Relaxed structures: CaAg2Se2

In CaAg2Se2, every Ag atom was replaced by Cu or Au. Each began in the structure of CaAg2Se2, and the atoms and the lattice relaxed within its symmetry.

CaAg2Se2 (P-3m1), relaxed in r2SCAN+SOC (our DFT code):
{"group": "P-3m1", "cell": {"a": 4.333, "c": 7.119}, "sites": [["Ag", "2d", "1/3", "2/3", 0.3884], ["Ca", "1a", 0, 0, 0], ["Se", "2d", "1/3", "2/3", 0.7746]]}

CaAg2Se2 (P-3m1), relaxed in OFR2 (VASP):
{"group": "P-3m1", "cell": {"a": 4.292, "c": 7.017}, "sites": [["Ag", "2d", "1/3", "2/3", 0.3862], ["Ca", "1a", 0, 0, 0], ["Se", "2d", "1/3", "2/3", 0.7745]]}

CaAg2Se2 (P-3m1), relaxed in HSEsol (our DFT code):
{"group": "P-3m1", "cell": {"a": 4.3, "c": 6.989}, "sites": [["Ag", "2d", "1/3", "2/3", 0.3825], ["Ca", "1a", 0, 0, 0], ["Se", "2d", "1/3", "2/3", 0.7723]]}

CaCu2Se2 (P-3m1), relaxed in LDA (our DFT code):
{"group": "P-3m1", "cell": {"a": 3.983, "c": 6.606}, "sites": [["Ca", "1a", 0, 0, 0], ["Cu", "2d", "1/3", "2/3", 0.3737], ["Se", "2d", "1/3", "2/3", 0.7424]]}

CaCu2Se2 (P-3m1), relaxed in r2SCAN+SOC (our DFT code):
{"group": "P-3m1", "cell": {"a": 4.076, "c": 6.778}, "sites": [["Ca", "1a", 0, 0, 0], ["Cu", "2d", "1/3", "2/3", 0.3767], ["Se", "2d", "1/3", "2/3", 0.743]]}

CaCu2Se2 (P-3m1), relaxed in OFR2 (VASP):
{"group": "P-3m1", "cell": {"a": 4.047, "c": 6.704}, "sites": [["Ca", "1a", 0, 0, 0], ["Cu", "2d", "1/3", "2/3", 0.3725], ["Se", "2d", "1/3", "2/3", 0.7428]]}

CaCu2Se2 (P-3m1), relaxed in HSEsol (our DFT code):
{"group": "P-3m1", "cell": {"a": 4.058, "c": 6.716}, "sites": [["Ca", "1a", 0, 0, 0], ["Cu", "2d", "1/3", "2/3", 0.376], ["Se", "2d", "1/3", "2/3", 0.7443]]}

CaCu2Se2 (P-3m1), relaxed in vdW-DF-C09 (SIESTA):
{"group": "P-3m1", "cell": {"a": 4.087, "c": 6.733}, "sites": [["Ca", "1a", 0, 0, 0], ["Cu", "2d", "1/3", "2/3", 0.377], ["Se", "2d", "1/3", "2/3", 0.7499]]}

CaAu2Se2 (P-3m1), unstable to distortion according to a learned potential, relaxed in PBEsol (VASP):
{"group": "P-3m1", "cell": {"a": 4.392, "c": 7.01}, "sites": [["Au", "2d", "1/3", "2/3", 0.277], ["Ca", "1a", 0, 0, 0], ["Se", "2d", "1/3", "2/3", 0.7361]]}

CaAu2Se2 (P-3m1), unstable to distortion according to a learned potential, relaxed in LDA (our DFT code):
{"group": "P-3m1", "cell": {"a": 4.359, "c": 6.826}, "sites": [["Au", "2d", "1/3", "2/3", 0.2757], ["Ca", "1a", 0, 0, 0], ["Se", "2d", "1/3", "2/3", 0.7335]]}

CaAu2Se2 (P-3m1), unstable to distortion according to a learned potential, relaxed in r2SCAN+SOC (our DFT code):
{"group": "P-3m1", "cell": {"a": 4.402, "c": 7.285}, "sites": [["Au", "2d", "1/3", "2/3", 0.271], ["Ca", "1a", 0, 0, 0], ["Se", "2d", "1/3", "2/3", 0.7423]]}

CaAu2Se2 (P-3m1), unstable to distortion according to a learned potential, relaxed in OFR2 (VASP):
{"group": "P-3m1", "cell": {"a": 4.397, "c": 7.043}, "sites": [["Au", "2d", "1/3", "2/3", 0.2793], ["Ca", "1a", 0, 0, 0], ["Se", "2d", "1/3", "2/3", 0.7422]]}

CaAu2Se2 (P-3m1), unstable to distortion according to a learned potential, relaxed in HSEsol (our DFT code):
{"group": "P-3m1", "cell": {"a": 4.38, "c": 7.014}, "sites": [["Au", "2d", "1/3", "2/3", 0.2841], ["Ca", "1a", 0, 0, 0], ["Se", "2d", "1/3", "2/3", 0.7426]]}

CaAu2Se2 (P-3m1), unstable to distortion according to a learned potential, relaxed in HSE06 (our DFT code):
{"group": "P-3m1", "cell": {"a": 4.422, "c": 7.246}, "sites": [["Au", "2d", "1/3", "2/3", 0.2768], ["Ca", "1a", 0, 0, 0], ["Se", "2d", "1/3", "2/3", 0.7455]]}

CaAu2Se2 (P-3m1), held on the lattice of CaAg2Se2, relaxed in r2SCAN (our DFT code):
{"group": "P-3m1", "cell": {"a": 4.333, "c": 7.12}, "sites": [["Au", "2d", "1/3", "2/3", 0.4002], ["Ca", "1a", 0, 0, 0], ["Se", "2d", "1/3", "2/3", 0.7799]]}

CaAu2Se2 (P-3m1), held on the lattice of CaAg2Se2, relaxed in PBEsol (VASP):
{"group": "P-3m1", "cell": {"a": 4.29, "c": 6.964}, "sites": [["Au", "2d", "1/3", "2/3", 0.3803], ["Ca", "1a", 0, 0, 0], ["Se", "2d", "1/3", "2/3", 0.7733]]}

CaAu2Se2 (P-3m1), held on the lattice of CaAg2Se2, relaxed in LDA (our DFT code):
{"group": "P-3m1", "cell": {"a": 4.229, "c": 6.87}, "sites": [["Au", "2d", "1/3", "2/3", 0.3807], ["Ca", "1a", 0, 0, 0], ["Se", "2d", "1/3", "2/3", 0.776]]}

CaAu2Se2 (P-3m1), held on the lattice of CaAg2Se2, relaxed in r2SCAN+SOC (our DFT code):
{"group": "P-3m1", "cell": {"a": 4.333, "c": 7.119}, "sites": [["Au", "2d", "1/3", "2/3", 0.4037], ["Ca", "1a", 0, 0, 0], ["Se", "2d", "1/3", "2/3", 0.7802]]}

CaAu2Se2 (P-3m1), held on the lattice of CaAg2Se2, relaxed in OFR2 (VASP):
{"group": "P-3m1", "cell": {"a": 4.292, "c": 7.017}, "sites": [["Au", "2d", "1/3", "2/3", 0.3933], ["Ca", "1a", 0, 0, 0], ["Se", "2d", "1/3", "2/3", 0.7796]]}

CaAu2Se2 (P-3m1), held on the lattice of CaAg2Se2, relaxed in HSEsol (our DFT code):
{"group": "P-3m1", "cell": {"a": 4.3, "c": 6.99}, "sites": [["Au", "2d", "1/3", "2/3", 0.3898], ["Ca", "1a", 0, 0, 0], ["Se", "2d", "1/3", "2/3", 0.7753]]}

CaAu2Se2 (P-3m1), held on the lattice of CaAg2Se2, relaxed in HSE06 (our DFT code):
{"group": "P-3m1", "cell": {"a": 4.362, "c": 7.09}, "sites": [["Au", "2d", "1/3", "2/3", 0.3925], ["Ca", "1a", 0, 0, 0], ["Se", "2d", "1/3", "2/3", 0.7759]]}

CaAu2Se2 (P-3m1), held on the lattice of CaAg2Se2, relaxed in vdW-DF-C09 (SIESTA):
{"group": "P-3m1", "cell": {"a": 4.324, "c": 7.011}, "sites": [["Au", "2d", "1/3", "2/3", 0.3854], ["Ca", "1a", 0, 0, 0], ["Se", "2d", "1/3", "2/3", 0.7832]]}
